SrLa2F8 (C2/m)

SrLa2F8 was derived from SrY2F8 (C2/m; itself a constructed crystal) by replacing Y by La.

Method
The geometry is from r2SCAN (our DFT code, 500 eV cutoff) under symmetry constraints. Single-point runs followed with the hybrid HSE06 (VASP) and WC (Quantum ESPRESSO). Values from PBEsol (our DFT code) follow a separate relaxation.

Computing times, on virtual CPUs of a shared AMD EPYC server
Method | k-points | One run
r2SCAN (our DFT code) | 5×5×7 | 64 s on 1 CPU
PBEsol (our DFT code) | 5×5×7 | 51 s on 1 CPU
WC (Quantum ESPRESSO) | 5×5×7 | not given
SCAN+rVV10 (VASP) | 5×5×7 | not given
HSE06 (VASP) | 3×3×4 | not given
One run is the wall time to compute the 11-atom cell from scratch, at fixed geometry with those k-points, plus any analysis of its bands, orbitals and charges, which differs between methods.

A machine-learned potential finds that this structure, once disturbed, distorts and gains at least 10 meV per atom.

Structure
The crystal is monoclinic (C2/m). Its primitive cell in extended XYZ format, in Å:
11
Lattice="-0.809 -5.3995 -3.5336 -0.809 5.3995 -3.5336 4.3887 0 0.0959" pbc="T T T"
F -0.809 -2.888 -3.534
F -0.809 2.888 -3.534
F 0.246 0 -2.549
F 2.525 0 -4.423
F 2.217 1.426 -1.277
F 0.554 -1.426 -5.694
F 0.554 1.426 -5.694
F 2.217 -1.426 -1.277
Sr 0 0 0
La 1.385 -1.933 -3.486
La 1.385 1.933 -3.486

La has 8 F at 2.39 to 2.43 Å.

Properties
Property | r2SCAN | HSE06 | PBEsol | WC
Band gap (eV) | 7.25 | 8.87 | 6.53 | 6.64
Formation energy (eV/atom) | −4.357 | n/a | −4.043 | n/a
Volume per atom (Å³) | 15.15 | n/a | 14.91 | n/a
Mean electronic permittivity | 2.48 | n/a | 2.64 | n/a

In r2SCAN the valence edge is mainly F p; the conduction edge is mainly La f.

Stability
At 0 K, r2SCAN finds it unstable, with imaginary vibration at the zone centre (down to 72i cm⁻¹).